Relaxed surfaces of Tl3InNi4O14 (R-3m)

Miller indices refer to the conventional cell with roughly a = 6.9 Å, c = 16.9 Å. A slab's termination, or an adsorbate's site, needn't be the most stable one. Unless it was free, the lattice is the bulk crystal's, which may come from another functional.

A (0001) slab (4 In, 16 Ni, 56 O and 12 Tl atoms), relaxed in r2SCAN+U with the first 38 atoms held:
88
Lattice="6.8741 0 0 0 11.9063 0 0 0 25.6928" pbc="T T F"
Ni 0 1.984 11.008
In 3.437 1.984 11.008
Ni 1.719 4.961 11.008
Ni 5.156 4.961 11.008
In 0 7.938 11.008
Ni 3.437 7.938 11.008
Ni 1.719 10.914 11.008
Ni 5.156 10.914 11.008
O 1.407 0.812 11.417
O 5.467 0.812 11.417
O 3.437 4.329 11.417
O 2.03 6.765 11.417
O 4.844 6.765 11.417
O 0 10.282 11.417
O 0 2.371 12.846
O 1.384 4.768 12.846
O 5.49 4.768 12.846
O 3.437 8.324 12.846
O 2.053 10.721 12.846
O 4.821 10.721 12.846
O 3.437 1.984 13.058
O 0 7.938 13.058
Tl 1.719 0.992 13.832
Tl 5.156 0.992 13.832
Ni 0 3.969 13.832
Tl 3.437 3.969 13.832
Tl 1.719 6.945 13.832
Tl 5.156 6.945 13.832
Tl 0 9.922 13.832
Ni 3.437 9.922 13.832
O 0 0 14.606
O 3.437 5.953 14.606
O 1.384 3.17 14.817
O 5.49 3.17 14.817
O 0 5.567 14.817
O 2.053 9.123 14.817
O 4.821 9.123 14.817
O 3.437 11.52 14.817
O 0 4.035 7.065
O 1.376 0.821 7.225
O 5.498 0.821 7.224
O 3.437 9.863 7.191
O 3.437 4.289 7.338
Tl 1.698 2.948 7.965
Tl 5.176 2.947 7.964
Tl 3.437 0.023 8.074
Ni 0 0.18 8.283
Tl 0 5.79 8.269
Tl 1.847 9.021 8.358
Tl 5.027 9.021 8.358
Ni 3.437 5.67 8.484
O 0 7.932 8.681
O 3.437 1.999 8.948
O 1.866 5.163 9.137
O 5.008 5.162 9.138
O 3.437 7.432 9.138
O 5.528 11.111 9.15
O 0 1.738 9.181
O 1.346 11.112 9.15
O 1.41 3.159 10.626
O 5.464 3.159 10.626
O 2.018 9.098 10.624
O 4.856 9.098 10.624
O 3.437 11.522 10.566
O 0 5.637 10.697
O 4.885 1.076 16.237
O 3.491 3.593 16.179
O 2.057 1.148 16.296
O 5.377 7.075 16.361
O 1.336 7.158 16.438
O 6.848 9.627 16.407
Ni 1.726 9.006 16.637
Ni 5.068 8.962 16.626
Ni 3.445 11.836 16.61
Ni 5.13 2.837 16.696
Ni 1.792 2.962 16.667
Ni 6.837 5.859 16.65
In 3.252 6.092 16.73
In 0.055 0.041 16.754
O 1.488 4.788 17.051
O 3.398 8.343 17.11
O 4.791 10.702 17.121
O 2.037 10.751 17.118
O 0.001 2.228 17.207
O 5.432 4.759 17.278
O 3.87 2.181 18.244
O 6.101 5.336 18.322
O 2.753 2.81 18.36

A (10-14) slab (3 In, 12 Ni, 42 O and 9 Tl atoms), relaxed in r2SCAN+U:
66
Lattice="6.8741 0 0 0 9.741 0 0 0 24.7523" pbc="T T F"
O 6.621 1.753 6.525
Tl 5.112 4.611 6.75
O 0.208 4.413 7.02
O 5.396 1.924 7.106
O 3.236 5.015 7.063
Ni 0.928 2.699 7.553
O 1.411 1.143 8.412
O 5.32 1.121 8.37
O 1.913 3.695 8.786
Tl 3.365 9.475 8.803
Ni 6.872 9.738 8.932
Ni 3.357 4.854 8.957
In 0.286 5.285 8.999
O 4.975 5.863 9.089
O 5.496 8.513 9.115
O 2.128 6.308 9.154
O 1.316 8.511 9.158
O 6.746 3.771 10.477
Ni 5.162 7.305 10.498
O 6.839 0.836 10.638
O 3.458 1.136 10.588
Tl 1.694 2.444 10.64
O 3.505 4.116 10.634
O 0.019 6.661 10.624
Ni 1.733 7.378 10.61
O 3.444 8.048 10.612
Tl 5.137 2.422 10.851
O 4.831 6.088 11.913
O 5.445 8.6 11.883
O 2.053 6.103 11.967
O 1.423 8.593 11.991
Ni 0.003 0.02 12.341
In 3.403 0.02 12.341
Ni 3.46 4.89 12.341
Tl 6.866 4.89 12.341
O 1.423 1.187 12.691
O 2.053 3.678 12.715
O 5.445 1.18 12.8
O 4.831 3.692 12.77
Tl 5.137 7.359 13.832
O 3.505 5.665 14.049
Tl 1.694 7.336 14.042
O 6.839 8.944 14.044
O 3.444 1.733 14.07
Ni 1.733 2.403 14.073
O 0.019 3.119 14.059
O 3.458 8.644 14.095
Ni 5.162 2.475 14.185
O 6.746 6.009 14.205
O 1.316 1.269 15.525
O 2.128 3.472 15.528
O 5.496 1.267 15.568
O 4.975 3.917 15.593
In 0.286 4.495 15.683
Ni 3.357 4.927 15.725
Ni 6.872 0.042 15.75
Tl 3.365 0.306 15.88
O 1.913 6.085 15.896
O 1.411 8.638 16.27
O 5.32 8.66 16.312
Ni 0.928 7.082 17.129
O 3.236 4.765 17.619
O 5.396 7.857 17.576
O 0.208 5.368 17.662
Tl 5.112 5.17 17.933
O 6.621 8.027 18.157

A (0001) slab (2 In, 8 Ni, 28 O and 6 Tl atoms), relaxed in r2SCAN+U with the first 18 atoms held:
44
Lattice="6.8741 0 0 -3.4371 5.9532 0 0 0 24.2633" pbc="T T F"
Ni 0 0 10.432
Tl 3.437 0 10.432
Tl -1.719 2.977 10.432
Tl 1.719 2.977 10.432
O 3.437 1.984 11.206
O 0 1.598 11.417
O -2.053 5.154 11.417
O 2.053 5.154 11.417
O -1.407 3.156 12.846
O 1.407 3.156 12.846
O 0 5.593 12.846
Ni 0 1.984 13.255
In 3.437 1.984 13.255
Ni -1.719 4.961 13.255
Ni 1.719 4.961 13.255
O 1.407 0.812 13.663
O 5.467 0.812 13.663
O 3.437 4.329 13.663
O 0 1.584 7.169
O -2.066 5.161 7.169
O 2.066 5.161 7.169
In 0 3.969 7.489
Ni 1.662 0.96 7.644
Ni 5.212 0.96 7.644
Ni 3.437 4.034 7.644
O 3.437 0.328 7.801
O 2.002 2.813 7.801
O 4.872 2.813 7.801
O 1.414 0.816 9.45
O 5.461 0.816 9.45
O 3.437 4.321 9.45
O 0 3.969 9.581
O 0 2.35 15.047
O -1.402 4.778 15.047
O 1.402 4.778 15.047
O 3.437 1.984 15.323
Ni 0 3.969 15.97
Tl 1.7 0.981 16.19
Tl 5.174 0.981 16.19
Tl 3.437 3.99 16.19
O 0 0 17.042
O -1.389 3.167 16.966
O 1.389 3.167 16.966
O 0 5.573 16.966

A (10-17) slab (5 In, 20 Ni, 70 O and 15 Tl atoms), relaxed in r2SCAN+U with the first 42 atoms held:
110
Lattice="6.8741 0 0 -3.4371 14.9945 0 0 0 25.6088" pbc="T T F"
O 0 10.651 10.931
Tl 0 2.414 11.072
Ni 3.437 2.414 11.072
Ni -1.719 9.911 11.072
Ni 1.719 9.911 11.072
O 3.437 9.172 11.212
O 2.053 1.303 11.684
O 4.821 1.303 11.684
O 3.437 6.382 11.849
O 0 6.82 11.799
O -2.03 11.429 12.13
O 2.03 11.429 12.13
Tl 1.719 5.172 12.193
Tl 5.156 5.172 12.193
In 0 12.669 12.193
Ni 3.437 12.669 12.193
O -2.03 13.908 12.255
O 2.03 13.908 12.255
O 0 3.961 12.536
O 3.437 3.524 12.586
O -1.384 9.04 12.702
O 1.384 9.04 12.702
O 0 1.172 13.173
Ni 1.719 0.432 13.313
Ni 5.156 0.432 13.313
Ni 0 7.929 13.313
Tl 3.437 7.929 13.313
O 0 14.687 13.454
O -1.384 6.818 13.925
O 1.384 6.818 13.925
O 3.437 12.334 14.041
O 0 11.897 14.091
O 2.03 1.95 14.371
O 4.844 1.95 14.371
In 0 3.189 14.434
Ni 3.437 3.189 14.434
Tl -1.719 10.687 14.434
Tl 1.719 10.687 14.434
O 2.03 4.429 14.497
O 4.844 4.429 14.497
O 0 9.039 14.828
O 3.437 9.476 14.778
O 5.229 2.172 7.043
O 0.02 10.196 7.21
O 3.43 10.873 7.347
O 1.966 0.865 7.541
O 1.985 3.415 7.507
O 4.558 3.316 7.555
In 0.315 2.121 7.711
O 1.175 6.124 7.669
Ni 3.19 2.133 7.816
O 3.47 7.954 7.82
Tl 1.856 9.347 7.775
Tl -1.825 9.371 7.761
O 0.059 6.713 8.06
O -2.006 12.949 8.197
O 2.017 13.036 8.281
Tl 0.02 11.95 8.701
Ni 1.685 4.648 8.85
O 3.435 5.282 8.773
O -0.061 3.89 8.876
Ni 5.075 4.504 8.949
Ni 3.445 11.924 8.903
O -0.084 0.97 9.458
O 3.524 1.394 9.485
O -2.028 10.837 9.509
O 2.033 10.847 9.515
Tl -1.721 14.68 9.604
In 3.457 7.232 9.85
O -1.369 8.407 9.911
O 1.405 8.404 9.917
O 5.441 5.953 9.98
Ni 0.027 7.132 9.975
Tl 1.795 14.557 9.987
O 1.415 5.939 10.08
O -0.046 13.514 10.303
O 2.03 3.469 10.387
O 3.499 13.051 10.378
O 4.844 3.51 10.474
O 2.038 14.508 14.889
O -2.048 14.57 14.928
O 3.453 6.711 15.446
Ni 1.729 6.004 15.539
Ni 3.451 13.495 15.542
O 0.017 5.256 15.63
Ni 5.165 5.937 15.573
Tl -0.042 13.528 15.597
O -1.998 12.386 16.189
O 1.985 12.397 16.196
O 3.513 2.76 16.29
O -0.121 2.493 16.423
Tl 5.183 1.035 16.559
O 1.404 7.453 16.628
Ni -0.018 8.567 16.565
Tl 1.676 1.198 16.723
O -1.372 7.371 16.689
In 3.445 8.61 16.736
O -1.463 9.708 16.804
O 1.419 9.741 16.782
O 3.458 14.625 17.058
O 4.812 4.974 17.219
O 0.001 14.992 17.212
O 2.089 5.392 17.257
Ni 3.236 4.052 17.478
Ni -1.715 11.29 17.628
Ni 1.682 11.305 17.617
Tl 0.087 4.34 17.705
O 3.419 10.707 17.908
O -0.016 11.686 18.005
O 1.911 3.111 18.238

A (10-11) slab (2 In, 8 Ni, 28 O and 6 Tl atoms), relaxed in r2SCAN+U with the first 19 atoms held:
44
Lattice="6.8741 0 0 -3.4371 5.9849 0 0 0 24.2595" pbc="T T F"
O 3.437 3.939 9.79
Ni 0 2.006 10.469
In 3.437 2.006 10.469
Tl -1.719 4.998 10.469
Tl 1.719 4.998 10.469
O 3.437 0.072 11.149
O 0 0.4 11.443
O -1.407 2.78 11.44
O 1.407 2.78 11.44
O 3.437 2.397 12.816
O -2.053 4.79 12.85
O 2.053 4.79 12.85
Ni 0 0 13.278
Tl 3.437 0 13.278
Ni -1.719 2.992 13.278
Ni 1.719 2.992 13.278
O 1.384 1.195 13.705
O 5.49 1.195 13.705
O 0 3.588 13.739
O 0 0.47 7.247
O -1.347 2.793 7.224
O 1.347 2.793 7.224
Tl 3.437 4.009 7.522
Ni 1.664 1.058 7.724
Ni 5.21 1.058 7.724
Ni 0 3.942 7.709
O -1.409 5.19 7.9
O 1.409 5.19 7.9
O 3.437 1.654 7.962
O 1.442 1.222 9.526
O 5.432 1.222 9.526
O 0 3.639 9.516
O 2.021 3.183 15.07
O 4.853 3.183 15.07
O 3.437 5.6 15.076
O 0 5.928 15.423
Ni 3.437 3.97 15.989
In 0 3.916 16.056
Tl 1.697 0.978 16.254
Tl 5.177 0.978 16.254
O -1.983 4.737 16.942
O 1.983 4.737 16.942
O 0 2.05 16.975
O 3.437 2.352 16.978
